Relaxed structures from a DFT study of SiMe3(NHSiMe3) adsorbed on amorphous InGaZnO4 with 6.9 OH per nm²

They can include metastable forms and reference structures, such as a clean host or a free molecule. Learned potentials proposed many of the starting structures, and made any amorphous part.

A slab (C6Ga12H33In12NO55Si2Zn12), relaxed in r2SCAN+rVV10 with the first 49 atoms held:
133
Lattice="10.829 0 0 0.3179 10.7511 0 0 0 36" pbc="T T F"
H 6.159 1.301 5.038
H 9.985 6.903 5
O 6.706 1.677 5.732
H 1.831 8.44 5.737
O 10.09 6.826 5.95
O 8.868 9.608 6.05
H 6.772 5.285 6.134
O 2.513 8.651 6.381
H 3.297 10.146 6.561
Zn 3.717 7.121 6.902
Zn 6.086 3.032 7.03
O 6.423 4.947 6.963
O 2.601 5.678 7.016
In 7.698 0.346 7.124
Zn 0.766 6.134 7.088
Ga 9.493 8.29 7.071
O 3.888 10.652 7.162
O 5.386 7.717 7.442
O 4.489 2.702 8.114
O 0.259 7.92 8.051
O 1.716 3.176 8.243
Zn 1.709 9.127 8.236
Ga 4.83 9.322 8.173
O 7.258 2.042 8.269
In 2.622 1.39 8.402
H 9.552 5.044 8.396
O 10.501 5.272 8.447
O 8.415 7.617 8.45
O 6.345 10.305 8.376
In 3.377 4.463 8.578
In 6.727 6.307 8.645
O 9.246 10.389 8.787
O 0.994 0.127 8.881
O 3.435 8.629 9.243
In 5.629 1.426 9.6
O 8.09 4.944 9.619
O 4.987 5.459 9.582
Ga 10.218 0.599 9.681
O 9.913 2.411 9.734
Zn 8.079 2.971 9.749
In 10.23 7.105 9.838
In 7.68 9.351 9.783
In 0.573 3.853 9.89
O 3.678 0.929 10.12
O 2.184 5.177 10.183
Zn 4.381 7.154 10.381
O 6.287 7.765 10.385
O 6.467 2.804 10.964
Zn 2.419 8.977 10.968
O 0.565 8.505 10.88
O 6.586 0.074 10.972
O 1.534 2.357 11.123
O 10.402 5.542 11.214
Zn 5.675 4.575 11.288
Ga 8.678 4.985 11.432
O 8.766 8.326 11.439
O 9.967 0.347 11.522
Ga 2.892 1.193 11.86
O 3.295 7.319 11.903
Ga 7.12 7.55 12.093
Ga 10.278 9.341 12.076
O 8.917 3.308 12.184
O 7.183 5.72 12.216
In 2.297 5.434 12.277
O 3.033 10.111 12.328
In 10.761 2.175 12.464
In 6.523 1.253 12.597
O 4.25 4.606 12.641
O 4.446 1.654 12.861
O 5.985 8.489 13.195
Zn 4.083 8.616 13.15
O 1.649 1.353 13.471
O 0.989 4.062 13.542
Ga 4.721 3.248 13.751
O 1.282 6.597 13.81
O 10.797 9.635 13.824
O 6.59 2.945 13.997
Ga 8.392 3.338 13.98
O 7.378 0.043 14.101
Zn 1.874 10.319 14.19
H 1.818 7.292 14.251
O 9.707 2.084 14.409
O 8.367 7.892 14.389
O 9.107 4.909 14.553
Ga 7.028 9.157 14.569
Ga 0.195 5.339 14.746
O 2.859 8.691 14.709
Zn 9.196 0.303 14.752
In 1.603 2.59 15.109
Zn 10.281 8.404 15.202
O 3.671 3.176 15.276
Ga 8.472 6.383 15.46
H 3.248 8.659 15.588
O 10.282 6.674 15.938
O 1.437 0.703 16.038
H 4.142 3.486 16.107
H 3.091 5.838 16.066
H 7.236 1.927 16.162
O 0.88 4.247 16.188
O 6.212 8.944 16.183
O 9.914 10 16.348
H 0.654 0.489 16.561
O 7.077 6.13 16.563
H 5.911 9.761 16.591
H 4.265 7.014 16.677
H 6.634 6.987 16.669
H 4.542 0.961 16.802
H 0.399 4.276 17.019
H 5.87 4.617 16.972
C 3.445 6.348 16.964
H 9.218 9.893 17.003
H 8.074 3.187 17.093
C 7.47 2.277 17.172
H 2.622 6.957 17.348
N 5.155 4.04 17.437
H 8.083 1.518 17.666
C 4.728 1.142 17.866
Si 5.883 2.594 18.108
Si 4.054 5.139 18.25
H 5.156 0.24 18.316
H 3.751 1.295 18.331
H 2.267 3.404 18.262
C 2.674 4.112 18.987
H 5.789 6.613 19.208
H 1.857 4.756 19.324
C 4.898 6.117 19.602
C 6.264 2.768 19.932
H 3.017 3.54 19.853
H 4.231 6.89 19.991
H 6.952 3.597 20.113
H 6.732 1.855 20.309
H 5.208 5.489 20.44
H 5.366 2.945 20.529

A slab (C6Ga12H33In12NO55Si2Zn12), relaxed in r2SCAN+rVV10 with the first 49 atoms held:
133
Lattice="10.829 0 0 0.3179 10.7511 0 0 0 36" pbc="T T F"
H 6.159 1.301 5.038
H 9.985 6.903 5
O 6.706 1.677 5.732
H 1.831 8.44 5.737
O 10.09 6.826 5.95
O 8.868 9.608 6.05
H 6.772 5.285 6.134
O 2.513 8.651 6.381
H 3.297 10.146 6.561
Zn 3.717 7.121 6.902
Zn 6.086 3.032 7.03
O 6.423 4.947 6.963
O 2.601 5.678 7.016
In 7.698 0.346 7.124
Zn 0.766 6.134 7.088
Ga 9.493 8.29 7.071
O 3.888 10.652 7.162
O 5.386 7.717 7.442
O 4.489 2.702 8.114
O 0.259 7.92 8.051
O 1.716 3.176 8.243
Zn 1.709 9.127 8.236
Ga 4.83 9.322 8.173
O 7.258 2.042 8.269
In 2.622 1.39 8.402
H 9.552 5.044 8.396
O 10.501 5.272 8.447
O 8.415 7.617 8.45
O 6.345 10.305 8.376
In 3.377 4.463 8.578
In 6.727 6.307 8.645
O 9.246 10.389 8.787
O 0.994 0.127 8.881
O 3.435 8.629 9.243
In 5.629 1.426 9.6
O 8.09 4.944 9.619
O 4.987 5.459 9.582
Ga 10.218 0.599 9.681
O 9.913 2.411 9.734
Zn 8.079 2.971 9.749
In 10.23 7.105 9.838
In 7.68 9.351 9.783
In 0.573 3.853 9.89
O 3.678 0.929 10.12
O 2.184 5.177 10.183
Zn 4.381 7.154 10.381
O 6.287 7.765 10.385
O 6.467 2.804 10.964
Zn 2.419 8.977 10.968
O 0.565 8.503 10.882
O 6.587 0.074 10.974
O 1.535 2.358 11.123
O 10.403 5.543 11.214
Zn 5.676 4.575 11.285
Ga 8.679 4.985 11.433
O 8.765 8.326 11.444
O 9.967 0.346 11.522
Ga 2.894 1.193 11.86
O 3.294 7.318 11.903
Ga 7.117 7.548 12.088
Ga 10.28 9.342 12.078
O 8.917 3.308 12.181
O 7.181 5.72 12.212
In 2.297 5.431 12.276
O 3.037 10.111 12.327
In 10.763 2.176 12.468
In 6.529 1.25 12.6
O 4.25 4.606 12.639
O 4.449 1.653 12.862
Zn 4.085 8.614 13.149
O 5.989 8.48 13.196
O 1.655 1.353 13.471
O 0.977 4.049 13.542
Ga 4.732 3.25 13.746
O 1.305 6.572 13.832
O 10.803 9.634 13.825
O 6.595 2.945 13.997
Ga 8.398 3.343 13.979
O 7.372 0.039 14.114
Zn 1.881 10.318 14.19
H 1.832 7.277 14.268
O 9.701 2.079 14.4
O 8.372 7.905 14.432
O 9.1 4.928 14.53
Ga 7.018 9.153 14.578
O 2.87 8.692 14.715
Zn 9.194 0.301 14.757
Ga 0.186 5.322 14.751
In 1.631 2.591 15.108
Zn 10.29 8.406 15.208
O 3.693 3.189 15.282
Ga 8.487 6.382 15.484
H 3.288 8.699 15.582
O 10.303 6.674 15.943
O 1.477 0.702 16.037
H 3.069 5.771 16.04
H 4.182 3.476 16.111
H 7.247 1.925 16.16
O 0.727 4.152 16.191
O 6.134 8.936 16.158
O 9.943 10.009 16.352
H 0.692 0.5 16.562
O 7.087 6.136 16.586
H 4.229 6.956 16.633
H 5.901 9.756 16.601
H 6.635 6.992 16.669
H 4.55 0.961 16.858
C 3.415 6.289 16.937
H 0.983 4.534 17.034
H 5.895 4.622 16.988
H 9.267 9.909 17.027
H 8.12 3.167 17.086
C 7.499 2.269 17.167
H 2.594 6.908 17.312
N 5.183 4.032 17.444
H 8.106 1.499 17.652
C 4.771 1.141 17.915
Si 5.928 2.596 18.122
Si 4.051 5.108 18.237
H 5.223 0.241 18.346
H 2.302 3.307 18.257
H 3.811 1.283 18.416
C 2.682 4.052 18.962
H 5.721 6.643 19.206
H 1.842 4.671 19.292
C 4.846 6.116 19.594
H 3.032 3.504 19.84
C 6.329 2.801 19.939
H 4.148 6.865 19.979
H 7.01 3.64 20.098
H 6.812 1.9 20.325
H 5.172 5.5 20.434
H 5.437 2.977 20.544

A slab (C6Ga12H33In12NO55Si2Zn12), relaxed in r2SCAN+rVV10 with the first 49 atoms held:
133
Lattice="10.829 0 0 0.3179 10.7511 0 0 0 36" pbc="T T F"
H 6.159 1.301 5.038
H 9.985 6.903 5
O 6.706 1.677 5.732
H 1.831 8.44 5.737
O 10.09 6.826 5.95
O 8.868 9.608 6.05
H 6.772 5.285 6.134
O 2.513 8.651 6.381
H 3.297 10.146 6.561
Zn 3.717 7.121 6.902
Zn 6.086 3.032 7.03
O 6.423 4.947 6.963
O 2.601 5.678 7.016
In 7.698 0.346 7.124
Zn 0.766 6.134 7.088
Ga 9.493 8.29 7.071
O 3.888 10.652 7.162
O 5.386 7.717 7.442
O 4.489 2.702 8.114
O 0.259 7.92 8.051
O 1.716 3.176 8.243
Zn 1.709 9.127 8.236
Ga 4.83 9.322 8.173
O 7.258 2.042 8.269
In 2.622 1.39 8.402
H 9.552 5.044 8.396
O 10.501 5.272 8.447
O 8.415 7.617 8.45
O 6.345 10.305 8.376
In 3.377 4.463 8.578
In 6.727 6.307 8.645
O 9.246 10.389 8.787
O 0.994 0.127 8.881
O 3.435 8.629 9.243
In 5.629 1.426 9.6
O 8.09 4.944 9.619
O 4.987 5.459 9.582
Ga 10.218 0.599 9.681
O 9.913 2.411 9.734
Zn 8.079 2.971 9.749
In 10.23 7.105 9.838
In 7.68 9.351 9.783
In 0.573 3.853 9.89
O 3.678 0.929 10.12
O 2.184 5.177 10.183
Zn 4.381 7.154 10.381
O 6.287 7.765 10.385
O 6.467 2.804 10.964
Zn 2.419 8.977 10.968
O 0.566 8.504 10.881
O 6.59 0.077 10.973
O 1.532 2.358 11.126
O 10.403 5.541 11.214
Zn 5.67 4.574 11.289
Ga 8.679 4.985 11.43
O 8.769 8.323 11.433
O 9.967 0.347 11.523
Ga 2.889 1.194 11.86
O 3.29 7.317 11.9
Ga 7.123 7.546 12.088
Ga 10.279 9.34 12.076
O 8.915 3.304 12.177
O 7.183 5.716 12.215
In 2.294 5.434 12.278
O 3.028 10.115 12.328
In 10.759 2.175 12.469
In 6.513 1.251 12.601
O 4.25 4.607 12.647
O 4.44 1.659 12.865
O 5.977 8.489 13.166
Zn 4.075 8.613 13.151
O 1.643 1.355 13.477
O 0.987 4.061 13.543
Ga 4.72 3.251 13.761
O 1.28 6.594 13.818
O 10.793 9.638 13.825
O 6.586 2.936 14.021
Ga 8.384 3.342 13.967
O 7.359 0.036 14.108
Zn 1.875 10.32 14.194
H 1.816 7.288 14.261
O 9.688 2.084 14.413
O 8.361 7.903 14.373
O 9.097 4.917 14.532
Ga 7.001 9.148 14.553
Zn 9.181 0.297 14.739
Ga 0.185 5.336 14.747
O 2.854 8.69 14.707
In 1.608 2.592 15.114
Zn 10.274 8.407 15.202
O 3.673 3.184 15.289
Ga 8.458 6.388 15.442
H 3.27 8.672 15.574
O 10.264 6.675 15.933
O 1.455 0.704 16.046
H 3.076 5.835 16.033
H 4.144 3.502 16.115
O 6.079 8.882 16.101
H 5.956 1.231 16.184
O 0.849 4.232 16.195
O 9.915 10.011 16.344
O 7.041 6.185 16.525
H 0.667 0.49 16.562
H 6.593 7.048 16.578
H 5.899 9.695 16.583
H 8.122 3.289 16.675
H 4.199 7.043 16.674
H 5.812 4.768 16.914
C 3.389 6.355 16.94
H 0.304 4.203 16.986
H 9.247 9.916 17.027
C 5.687 1.209 17.245
H 4.62 0.981 17.328
H 2.538 6.94 17.299
N 5.175 4.138 17.427
H 6.256 0.41 17.734
C 7.934 3.186 17.748
H 8.571 2.376 18.114
Si 6.128 2.825 18.079
H 8.244 4.119 18.225
Si 4.006 5.165 18.238
H 2.373 3.275 18.261
C 2.642 4.089 18.938
H 1.745 4.69 19.111
H 5.649 6.712 19.24
C 4.773 6.175 19.613
C 5.872 2.605 19.918
H 2.927 3.648 19.895
H 4.063 6.917 19.987
H 4.835 2.373 20.169
H 6.483 1.769 20.271
H 6.17 3.49 20.483
H 5.089 5.564 20.461

A slab (C6Ga12H33In12NO55Si2Zn12), relaxed in r2SCAN+rVV10 with the first 49 atoms held:
133
Lattice="10.829 0 0 0.3179 10.7511 0 0 0 36" pbc="T T F"
H 6.159 1.301 5.038
H 9.985 6.903 5
O 6.706 1.677 5.732
H 1.831 8.44 5.737
O 10.09 6.826 5.95
O 8.868 9.608 6.05
H 6.772 5.285 6.134
O 2.513 8.651 6.381
H 3.297 10.146 6.561
Zn 3.717 7.121 6.902
Zn 6.086 3.032 7.03
O 6.423 4.947 6.963
O 2.601 5.678 7.016
In 7.698 0.346 7.124
Zn 0.766 6.134 7.088
Ga 9.493 8.29 7.071
O 3.888 10.652 7.162
O 5.386 7.717 7.442
O 4.489 2.702 8.114
O 0.259 7.92 8.051
O 1.716 3.176 8.243
Zn 1.709 9.127 8.236
Ga 4.83 9.322 8.173
O 7.258 2.042 8.269
In 2.622 1.39 8.402
H 9.552 5.044 8.396
O 10.501 5.272 8.447
O 8.415 7.617 8.45
O 6.345 10.305 8.376
In 3.377 4.463 8.578
In 6.727 6.307 8.645
O 9.246 10.389 8.787
O 0.994 0.127 8.881
O 3.435 8.629 9.243
In 5.629 1.426 9.6
O 8.09 4.944 9.619
O 4.987 5.459 9.582
Ga 10.218 0.599 9.681
O 9.913 2.411 9.734
Zn 8.079 2.971 9.749
In 10.23 7.105 9.838
In 7.68 9.351 9.783
In 0.573 3.853 9.89
O 3.678 0.929 10.12
O 2.184 5.177 10.183
Zn 4.381 7.154 10.381
O 6.287 7.765 10.385
O 6.467 2.804 10.964
Zn 2.419 8.977 10.968
O 0.566 8.504 10.88
O 6.59 0.077 10.973
O 1.532 2.358 11.127
O 10.403 5.54 11.214
Zn 5.67 4.574 11.289
Ga 8.679 4.984 11.43
O 8.769 8.323 11.433
O 9.967 0.347 11.523
Ga 2.889 1.195 11.86
O 3.29 7.317 11.901
Ga 7.123 7.545 12.087
Ga 10.279 9.341 12.076
O 8.915 3.304 12.18
O 7.183 5.716 12.216
In 2.294 5.434 12.278
O 3.029 10.116 12.327
In 10.759 2.176 12.47
In 6.514 1.252 12.6
O 4.25 4.607 12.647
O 4.441 1.66 12.865
O 5.978 8.488 13.166
Zn 4.076 8.614 13.15
O 1.644 1.356 13.477
O 0.985 4.061 13.545
Ga 4.718 3.251 13.762
O 1.279 6.593 13.817
O 10.793 9.639 13.825
O 6.586 2.937 14.021
Ga 8.384 3.341 13.971
O 7.363 0.037 14.103
Zn 1.875 10.322 14.194
H 1.815 7.289 14.258
O 9.69 2.085 14.417
O 8.364 7.905 14.374
O 9.098 4.914 14.54
Ga 7.004 9.149 14.551
Zn 9.182 0.298 14.739
O 2.852 8.692 14.704
Ga 0.187 5.336 14.75
In 1.605 2.593 15.116
Zn 10.275 8.408 15.203
O 3.669 3.187 15.288
Ga 8.461 6.391 15.443
H 3.264 8.668 15.573
O 10.267 6.677 15.934
O 1.451 0.704 16.046
H 3.058 5.851 16.03
H 6.033 1.27 16.14
H 4.138 3.513 16.113
O 6.085 8.888 16.101
O 0.853 4.234 16.198
O 9.916 10.013 16.345
O 7.042 6.189 16.523
H 0.663 0.489 16.561
H 4.223 7.048 16.614
H 6.596 7.053 16.578
H 5.901 9.704 16.576
H 8.163 3.345 16.758
H 5.814 4.769 16.892
C 3.408 6.383 16.917
H 0.31 4.209 16.991
H 9.246 9.917 17.027
H 4.658 0.994 17.231
C 5.725 1.231 17.189
H 2.579 6.994 17.288
N 5.172 4.151 17.413
H 6.282 0.429 17.688
C 7.931 3.22 17.82
Si 6.116 2.834 18.072
H 8.56 2.409 18.199
Si 4.033 5.209 18.225
H 2.385 3.335 18.32
H 8.211 4.146 18.327
C 2.661 4.172 18.967
H 1.77 4.786 19.117
H 5.702 6.771 19.163
C 4.838 6.235 19.566
C 5.778 2.564 19.891
H 2.945 3.765 19.939
H 4.136 6.979 19.953
H 4.742 2.276 20.077
H 6.41 1.751 20.259
H 5.179 5.633 20.411
H 5.999 3.449 20.492

A slab (C6Ga12H33In12NO55Si2Zn12), relaxed in r2SCAN+rVV10 with the first 49 atoms held:
133
Lattice="10.829 0 0 0.3179 10.7511 0 0 0 36" pbc="T T F"
H 6.159 1.301 5.038
H 9.985 6.903 5
O 6.706 1.677 5.732
H 1.831 8.44 5.737
O 10.09 6.826 5.95
O 8.868 9.608 6.05
H 6.772 5.285 6.134
O 2.513 8.651 6.381
H 3.297 10.146 6.561
Zn 3.717 7.121 6.902
Zn 6.086 3.032 7.03
O 6.423 4.947 6.963
O 2.601 5.678 7.016
In 7.698 0.346 7.124
Zn 0.766 6.134 7.088
Ga 9.493 8.29 7.071
O 3.888 10.652 7.162
O 5.386 7.717 7.442
O 4.489 2.702 8.114
O 0.259 7.92 8.051
O 1.716 3.176 8.243
Zn 1.709 9.127 8.236
Ga 4.83 9.322 8.173
O 7.258 2.042 8.269
In 2.622 1.39 8.402
H 9.552 5.044 8.396
O 10.501 5.272 8.447
O 8.415 7.617 8.45
O 6.345 10.305 8.376
In 3.377 4.463 8.578
In 6.727 6.307 8.645
O 9.246 10.389 8.787
O 0.994 0.127 8.881
O 3.435 8.629 9.243
In 5.629 1.426 9.6
O 8.09 4.944 9.619
O 4.987 5.459 9.582
Ga 10.218 0.599 9.681
O 9.913 2.411 9.734
Zn 8.079 2.971 9.749
In 10.23 7.105 9.838
In 7.68 9.351 9.783
In 0.573 3.853 9.89
O 3.678 0.929 10.12
O 2.184 5.177 10.183
Zn 4.381 7.154 10.381
O 6.287 7.765 10.385
O 6.467 2.804 10.964
Zn 2.419 8.977 10.968
O 0.556 8.511 10.887
O 6.586 0.076 10.973
O 1.536 2.359 11.11
O 10.396 5.542 11.211
Zn 5.671 4.566 11.297
Ga 8.675 4.984 11.435
O 9.952 0.345 11.521
O 8.753 8.314 11.482
Ga 2.893 1.188 11.864
O 3.314 7.32 11.905
Ga 7.088 7.537 12.069
Ga 10.268 9.343 12.091
O 8.9 3.314 12.21
O 7.179 5.715 12.216
In 2.336 5.416 12.272
O 3.067 10.1 12.318
In 10.741 2.185 12.435
In 6.54 1.266 12.602
O 4.265 4.582 12.658
O 4.452 1.651 12.872
O 6.027 8.434 13.241
Zn 4.113 8.611 13.161
O 1.602 1.311 13.428
O 0.969 4.052 13.507
Ga 4.714 3.231 13.794
O 10.775 9.605 13.842
O 1.423 6.542 13.853
O 7.436 0.011 14.041
O 6.598 2.948 14.028
Ga 8.4 3.391 14.019
Zn 1.881 10.277 14.174
H 1.909 7.268 14.298
O 9.726 2.128 14.443
O 9.123 4.981 14.557
Zn 9.213 0.324 14.729
Ga 0.241 5.343 14.724
O 2.916 8.697 14.733
Ga 6.939 9.225 14.651
O 8.267 7.993 14.945
In 1.495 2.537 15.072
H 3.974 5.989 15.12
O 3.581 3.094 15.26
Zn 10.265 8.478 15.334
H 3.442 8.846 15.53
H 5.557 5.41 15.687
Ga 8.6 6.353 15.707
H 5.161 7.131 15.752
C 4.751 6.126 15.879
O 10.438 6.698 15.925
O 1.406 0.647 15.992
O 5.694 9.474 15.958
H 3.746 3.579 16.113
O 0.841 4.192 16.212
H 5.61 10.402 16.197
O 10.021 10.142 16.394
H 0.619 0.394 16.497
H 6.018 2.313 16.633
H 0.149 4.115 16.878
O 7.671 5.713 17.091
H 1.706 6.647 17.056
H 9.361 10.083 17.089
H 7.059 6.369 17.435
H 3.253 1.095 17.541
C 6.204 2.68 17.648
H 6.774 3.611 17.56
Si 4.043 5.903 17.596
H 2.696 7.958 17.701
N 3.684 4.194 17.816
C 2.475 6.89 17.791
H 2.681 4.054 17.902
H 6.836 1.949 18.16
C 3.578 1.369 18.548
Si 4.614 2.919 18.595
H 5.573 7.519 18.665
H 2.043 6.736 18.784
C 5.23 6.509 18.913
H 4.145 0.527 18.956
H 6.103 5.873 19.065
H 2.676 1.47 19.16
H 4.708 6.573 19.871
C 4.999 3.304 20.386
H 5.705 4.128 20.501
H 5.435 2.426 20.869
H 4.091 3.564 20.936
